Relaxed structures: Ir(111) on HfO2(111) (baddeleyite structure)

The metal film is strained to fit the substrate, and the learned potential PET-MAD placed it. DFT then relaxed the substrate's upper half and the film's two nearest planes, with the rest of the film rigid.

The strained film alone (60 Ir atoms), relaxed in r2SCAN+rVV10:
60
Lattice="-3.1012 6.7019 0 -11.432 -6.7019 0 0 0 27.2482" pbc="T T F"
Ir -10.771 -5.425 15.126
Ir -8.435 -4.127 15.131
Ir -10.968 -2.795 15.133
Ir -6.118 -2.798 15.134
Ir -13.596 -1.397 15.124
Ir -8.756 -1.398 15.127
Ir -3.913 -1.395 15.124
Ir -11.222 -0.137 15.133
Ir -6.383 -0.135 15.133
Ir -1.542 -0.134 15.132
Ir -9.02 1.273 15.127
Ir -4.178 1.273 15.128
Ir -6.699 2.582 15.127
Ir -1.855 2.581 15.127
Ir -4.373 3.904 15.131
Ir -10.029 -4.064 17.286
Ir -12.599 -2.71 17.282
Ir -7.753 -2.712 17.282
Ir -10.308 -1.38 17.297
Ir -5.464 -1.38 17.298
Ir -12.863 -0.036 17.277
Ir -8.017 -0.037 17.279
Ir -3.172 -0.038 17.279
Ir -10.589 1.31 17.294
Ir -5.744 1.309 17.293
Ir -0.901 1.31 17.293
Ir -8.286 2.638 17.289
Ir -3.442 2.637 17.289
Ir -6.008 3.989 17.28
Ir -3.721 5.322 17.295
Ir -11.639 -4.011 19.44
Ir -9.352 -2.671 19.44
Ir -11.91 -1.33 19.44
Ir -7.066 -1.33 19.44
Ir -14.468 0.01 19.44
Ir -9.624 0.01 19.44
Ir -4.779 0.01 19.44
Ir -12.182 1.35 19.44
Ir -7.337 1.35 19.44
Ir -2.493 1.35 19.44
Ir -9.895 2.691 19.44
Ir -5.051 2.691 19.44
Ir -7.609 4.031 19.44
Ir -2.765 4.031 19.44
Ir -5.323 5.372 19.44
Ir -10.696 -5.352 21.654
Ir -8.409 -4.011 21.654
Ir -10.967 -2.671 21.654
Ir -6.123 -2.671 21.654
Ir -13.525 -1.33 21.654
Ir -8.681 -1.33 21.654
Ir -3.836 -1.33 21.654
Ir -11.239 0.01 21.654
Ir -6.394 0.01 21.654
Ir -1.55 0.01 21.654
Ir -8.952 1.35 21.654
Ir -4.108 1.35 21.654
Ir -6.666 2.691 21.654
Ir -1.822 2.691 21.654
Ir -4.38 4.031 21.654

The substrate's slab alone (24 Hf and 48 O atoms), relaxed in r2SCAN+rVV10:
72
Lattice="-3.1012 6.7019 0 -11.432 -6.7019 0 0 0 27.2482" pbc="T T F"
O -8.126 -3.162 5.5
O -3.96 3.54 5.5
O -12.493 -3.838 5.762
O -10.419 -1.296 5.832
O -3.152 -1.296 5.832
O -8.328 2.864 5.762
O -13.886 -0.48 6.023
O -6.62 -0.48 6.023
Hf -8.47 -1.462 6.432
Hf -4.305 5.239 6.432
Hf -12.171 -1.871 6.505
Hf -4.905 -1.871 6.505
Hf -10.209 2.302 6.684
Hf -2.942 2.302 6.684
Hf -11.066 -5.134 6.77
Hf -6.9 1.568 6.77
O -8.803 0.674 7.08
O -1.537 0.674 7.08
O -9.015 -5.136 7.152
O -4.849 1.566 7.152
O -6.821 -2.614 7.614
O -2.656 4.088 7.614
O -11.138 -3.276 7.744
O -6.973 3.426 7.744
O -11.925 -0.916 8.302
O -4.659 -0.916 8.302
O -8.993 -1.581 8.471
O -4.828 5.121 8.471
O -11.001 -5.796 8.705
O -6.836 0.906 8.705
O -10.193 1.838 8.887
O -2.926 1.839 8.887
Hf -8.703 0.379 9.336
Hf -1.436 0.379 9.336
Hf -12.096 0.87 9.251
Hf -4.829 0.87 9.251
Hf -10.852 -2.291 9.484
Hf -6.686 4.411 9.484
Hf -7.456 -2.79 9.625
Hf -3.291 3.911 9.625
O -9.312 -3.764 9.939
O -5.147 2.938 9.939
O -12.709 -2.826 10.133
O -5.442 -2.826 10.133
O -10.56 -0.334 10.354
O -3.294 -0.334 10.354
O -7.629 -0.993 10.532
O -3.463 5.709 10.532
O -8.413 1.36 11.089
O -1.146 1.36 11.089
O -12.732 0.697 11.213
O -5.466 0.697 11.213
O -7.424 -3.472 11.7
O -10.731 -2.597 11.739
O -3.258 3.23 11.7
O -6.566 4.105 11.739
Hf -9.333 -4.225 12.145
Hf -12.633 -3.486 12.067
Hf -5.168 2.476 12.145
Hf -8.467 3.216 12.067
Hf -7.376 -0.042 12.323
Hf -0.109 -0.042 12.323
Hf -11.071 -0.458 12.393
Hf -3.804 -0.458 12.393
O -12.915 -1.44 12.806
O -5.648 -1.44 12.806
O -9.125 -0.623 13.001
O -1.858 -0.623 13.001
O -11.212 -4.779 13.073
O -7.047 1.923 13.073
O -11.415 1.24 13.326
O -4.149 1.24 13.326

The strained film alone (60 Ir atoms), relaxed in r2SCAN+rVV10:
60
Lattice="-3.1012 6.7019 0 -11.432 -6.7019 0 0 0 27.2482" pbc="T T F"
Ir -10.738 -5.687 15.734
Ir -8.452 -4.346 15.734
Ir -11.01 -3.006 15.734
Ir -6.165 -3.006 15.734
Ir -13.568 -1.665 15.734
Ir -8.723 -1.665 15.734
Ir -3.879 -1.665 15.734
Ir -11.281 -0.325 15.734
Ir -6.437 -0.325 15.734
Ir -1.592 -0.325 15.734
Ir -8.995 1.015 15.734
Ir -4.15 1.015 15.734
Ir -6.708 2.356 15.734
Ir -1.864 2.356 15.734
Ir -4.422 3.696 15.734
Ir -10.049 -4.289 17.886
Ir -12.607 -2.949 17.886
Ir -7.762 -2.949 17.886
Ir -10.32 -1.609 17.886
Ir -5.476 -1.609 17.886
Ir -12.878 -0.268 17.886
Ir -8.034 -0.268 17.886
Ir -3.19 -0.268 17.886
Ir -10.592 1.072 17.886
Ir -5.748 1.072 17.886
Ir -0.903 1.072 17.886
Ir -8.306 2.413 17.886
Ir -3.461 2.413 17.886
Ir -6.019 3.753 17.886
Ir -3.733 5.093 17.886
Ir -11.647 -4.241 20.043
Ir -9.361 -2.901 20.043
Ir -11.919 -1.56 20.043
Ir -7.074 -1.56 20.043
Ir -9.632 -0.22 20.043
Ir -4.788 -0.22 20.043
Ir -12.19 1.12 20.043
Ir -7.346 1.12 20.043
Ir -2.502 1.12 20.043
Ir -9.904 2.461 20.043
Ir -5.06 2.461 20.043
Ir -7.618 3.801 20.043
Ir -2.773 3.801 20.043
Ir -5.331 5.142 20.043
Ir -3.045 6.482 20.043
Ir -10.704 -5.582 22.256
Ir -8.418 -4.241 22.256
Ir -10.976 -2.901 22.256
Ir -6.131 -2.901 22.256
Ir -13.534 -1.56 22.256
Ir -8.689 -1.56 22.256
Ir -3.845 -1.56 22.256
Ir -11.247 -0.22 22.256
Ir -6.403 -0.22 22.256
Ir -1.558 -0.22 22.256
Ir -8.961 1.12 22.256
Ir -4.116 1.12 22.256
Ir -6.674 2.461 22.256
Ir -1.83 2.461 22.256
Ir -4.388 3.801 22.256
